Relaxed surfaces of TaIr2O6 (P42/mnm)

Miller indices refer to the conventional cell with roughly a = 4.6 Å, c = 9.3 Å. A slab's termination, or an adsorbate's site, needn't be the most stable one. Unless it was free, the lattice is the bulk crystal's, which may come from another functional.

A (110) slab (16 Ir, 48 O and 8 Ta atoms, net moment 2 μB), relaxed in r2SCAN:
72
Lattice="6.5851 0 0 0 9.2318 0 0 0 27.4009" pbc="T T F"
O 0 3.09 7.423
O 0 6.142 7.423
O 0 0 7.579
Ta 0 4.616 8.472
O 2.003 1.443 8.72
O 4.582 1.443 8.72
Ir 0 1.534 8.729
O 2.044 4.616 8.7
O 4.541 4.616 8.7
Ir 0 7.698 8.729
O 2.003 7.788 8.72
O 4.582 7.788 8.72
Ir 3.293 3.048 8.826
Ir 3.293 6.184 8.826
Ta 3.293 0 9.025
O 0 0 10.05
O 0 3.105 10.005
O 0 6.127 10.005
O 3.293 3.141 10.761
O 3.293 6.091 10.761
O 3.293 0 10.875
Ta 0 0 12.022
O 1.306 1.496 12.049
O 5.279 1.496 12.049
Ir 0 3.057 11.961
O 1.285 4.616 11.987
O 5.3 4.616 11.987
Ir 0 6.175 11.961
O 1.306 7.735 12.049
O 5.279 7.735 12.049
Ir 3.293 1.595 12.111
Ta 3.293 4.616 12.116
Ir 3.293 7.637 12.111
O 3.293 0 13.367
O 3.293 3.156 13.426
O 3.293 6.076 13.426
O 0 0 14.034
O 0 3.156 13.975
O 0 6.076 13.975
Ir 0 1.595 15.29
Ta 0 4.616 15.285
Ir 0 7.637 15.29
Ta 3.293 0 15.379
O 1.987 1.496 15.351
O 4.598 1.496 15.351
Ir 3.293 3.057 15.44
O 2.008 4.616 15.414
O 4.577 4.616 15.414
Ir 3.293 6.175 15.44
O 1.987 7.735 15.351
O 4.598 7.735 15.351
O 0 0 16.526
O 0 3.141 16.64
O 0 6.091 16.64
O 3.293 0 17.351
O 3.293 3.105 17.396
O 3.293 6.127 17.396
Ta 0 0 18.376
Ir 0 3.048 18.575
Ir 0 6.184 18.575
O 1.289 1.443 18.681
O 5.296 1.443 18.681
Ir 3.293 1.534 18.672
O 1.249 4.616 18.701
O 5.336 4.616 18.701
Ir 3.293 7.698 18.672
O 1.289 7.788 18.681
O 5.296 7.788 18.681
Ta 3.293 4.616 18.929
O 3.293 0 19.822
O 3.293 3.09 19.977
O 3.293 6.142 19.977

A (100) slab (12 Ir, 36 O and 6 Ta atoms, net moment 2.3 μB), relaxed in r2SCAN with the first 22 atoms held:
54
Lattice="4.6564 0 0 0 9.2318 0 0 0 28.3959" pbc="T T F"
O 3.256 3.132 11.633
O 3.256 6.1 11.633
O 0.927 1.484 12.106
O 0.904 4.616 12.13
O 0.927 7.748 12.106
Ta 0 0 13.034
Ir 0 3.051 13.034
Ir 0 6.181 13.034
O 3.753 4.616 13.937
O 3.729 1.484 13.961
O 3.729 7.748 13.961
O 1.401 3.132 14.435
O 1.401 6.1 14.435
O 1.425 0 14.458
Ir 2.328 1.565 15.362
Ta 2.328 4.616 15.362
Ir 2.328 7.667 15.362
O 3.232 0 16.266
O 3.256 3.132 16.289
O 3.256 6.1 16.289
O 0.927 1.484 16.763
O 0.927 7.748 16.763
O 0.676 1.483 7.331
O 0.676 7.749 7.331
O 0.552 4.616 7.468
Ta 0.216 0 8.347
Ir 4.629 3.057 8.407
Ir 4.629 6.175 8.407
O 3.63 1.47 9.165
O 3.63 7.762 9.165
O 3.746 4.616 9.358
O 1.435 0 9.782
O 1.362 3.139 9.775
O 1.362 6.093 9.775
Ir 2.338 1.568 10.672
Ta 2.338 4.616 10.741
Ir 2.338 7.664 10.672
O 3.247 0 11.583
O 0.919 4.616 16.813
Ta 0.01 0 17.655
Ir 0.01 3.048 17.724
Ir 0.01 6.184 17.724
O 3.69 1.477 18.621
O 3.764 4.616 18.613
O 3.69 7.755 18.621
O 1.418 0 19.038
O 1.301 3.146 19.23
O 1.301 6.086 19.23
Ir 2.301 1.559 19.989
Ta 2.544 4.616 20.049
Ir 2.301 7.673 19.989
O 2.88 0 20.928
O 3.004 3.133 21.065
O 3.004 6.099 21.065

A (111) slab (16 Ir, 48 O and 8 Ta atoms, net moment 4.2 μB), relaxed in r2SCAN with the first 27 atoms held:
72
Lattice="6.5851 0 0 3.2926 9.8014 0 0 0 27.6948" pbc="T T F"
O 3.293 1.178 11.572
Ta 3.293 7.589 11.755
O 6.585 4.199 11.938
O 4.604 8.987 12.253
O 8.566 8.987 12.253
Ir 6.585 9.064 12.281
O 3.293 3.974 12.569
Ir 6.585 0.661 12.78
O 6.585 7.16 12.959
O 1.278 2.136 13.305
Ta 3.293 2.136 13.305
O 5.307 2.136 13.305
O 3.293 6.912 13.652
Ir 6.585 3.61 13.831
O 3.293 0.297 14.042
Ir 3.293 5.009 14.33
O 5.274 5.085 14.358
O 7.897 5.085 14.358
O 6.585 0.072 14.673
Ta 6.585 6.483 14.856
O 3.293 3.093 15.039
O 5.274 7.881 15.355
O 7.897 7.881 15.355
Ir 3.293 7.957 15.382
O 6.585 2.868 15.67
Ir 6.585 9.357 15.881
O 3.293 6.054 16.06
O 3.293 9.041 7.553
Ir 3.293 7.218 8.242
O 5.232 7.37 8.171
O 7.939 7.37 8.171
O 6.585 2.192 8.382
Ta 6.585 8.438 8.788
O 3.293 5.447 8.873
O 2.021 0.285 9.091
O 4.564 0.285 9.091
Ir 6.585 0.333 9.15
O 6.585 5.014 9.572
Ir 3.293 1.721 9.724
Ta 6.585 3.202 9.945
O 3.293 8.284 9.876
O 2.039 3.242 10.14
O 4.547 3.242 10.14
Ir 3.293 4.737 10.641
O 6.585 7.948 10.604
O 6.585 1.399 10.939
Ir 6.585 6.034 11.287
O 4.603 6.173 11.27
O 8.567 6.173 11.27
O 2.008 1.016 16.449
O 4.578 1.016 16.449
Ta 6.585 0.945 16.499
O 6.585 5.915 16.745
Ir 3.293 2.457 17.01
O 3.293 8.891 17.082
Ir 6.585 4.032 17.43
O 2.005 4.019 17.532
O 4.58 4.019 17.532
Ta 3.293 5.437 17.794
O 6.585 8.743 17.816
O 6.585 2.257 18.108
O 4.563 6.731 18.606
O 8.607 6.731 18.606
Ir 6.585 6.806 18.586
O 3.293 1.495 18.805
O 6.585 4.968 19.107
Ir 6.585 0.826 19.24
Ir 3.293 8.121 19.366
Ta 6.585 9.521 19.505
O 4.623 9.489 20.128
O 8.548 9.489 20.128
O 6.585 7.771 20.344

A (210) slab (20 Ir, 60 O and 10 Ta atoms, net moment 2.7 μB), relaxed in r2SCAN with the first 36 atoms held:
90
Lattice="9.2318 0 0 0 10.412 0 0 0 25.9299" pbc="T T F"
Ir 1.565 1.041 10.988
Ta 4.616 1.041 10.988
Ir 7.667 1.041 10.988
O 1.484 2.921 11.615
O 7.748 2.921 11.615
O 4.616 2.952 11.625
O 3.132 7.703 11.826
O 6.1 7.703 11.826
O 0 7.693 11.858
Ta 0 4.165 12.03
Ir 3.051 4.165 12.03
Ir 6.181 4.165 12.03
O 0 0.637 12.201
O 3.132 0.626 12.233
O 6.1 0.626 12.233
O 1.484 5.409 12.444
O 4.616 5.377 12.434
O 7.748 5.409 12.444
Ir 1.565 7.288 13.071
Ta 4.616 7.288 13.071
Ir 7.667 7.288 13.071
O 1.484 9.168 13.697
O 4.616 9.2 13.708
O 7.748 9.168 13.697
O 0 3.528 13.941
O 3.132 3.538 13.909
O 6.1 3.538 13.909
Ta 0 0 14.112
Ir 3.051 0 14.112
Ir 6.181 0 14.112
O 0 6.884 14.283
O 3.132 6.874 14.315
O 6.1 6.874 14.315
O 1.484 1.244 14.527
O 4.616 1.212 14.516
O 7.748 1.244 14.527
O 1.482 1.042 7.223
O 7.75 1.042 7.223
O 4.616 1.218 7.296
O 3.092 5.587 7.694
O 6.14 5.587 7.694
O 0 5.565 7.802
Ir 3.062 2.145 7.903
Ir 6.17 2.145 7.903
Ta 0 1.886 7.952
O 1.469 3.347 8.188
O 7.763 3.347 8.188
O 4.616 3.322 8.405
Ta 4.616 5.293 8.723
Ir 1.538 5.178 8.897
Ir 7.694 5.178 8.897
O 1.456 7.117 9.459
O 7.776 7.117 9.459
O 4.616 7.175 9.51
O 3.137 1.468 9.725
O 6.095 1.468 9.725
O 0 1.433 9.781
Ir 3.038 8.321 9.976
Ir 6.194 8.321 9.976
O 0 4.799 10.142
Ta 0 8.254 10.097
O 3.091 4.816 10.166
O 6.141 4.816 10.166
O 1.433 9.589 10.243
O 7.799 9.589 10.243
O 4.616 9.55 10.311
Ir 1.549 3.111 15.146
Ir 7.683 3.111 15.146
Ta 4.616 3.037 15.355
O 1.44 4.987 15.876
O 4.616 5.041 15.857
O 7.792 4.987 15.876
O 0 9.677 15.939
Ta 0 6.293 16.03
O 3.147 9.866 16.017
O 6.085 9.866 16.017
Ir 3.022 6.235 16.174
Ir 6.21 6.235 16.174
O 0 2.729 16.251
O 3.1 2.719 16.387
O 6.132 2.719 16.387
O 4.616 7.386 16.654
O 1.423 7.445 16.777
O 7.809 7.445 16.777
Ir 1.557 9.38 17.189
Ir 7.674 9.38 17.189
Ta 4.616 9.165 17.318
O 0 9.401 18.291
O 3.143 9.235 18.44
O 6.089 9.235 18.44
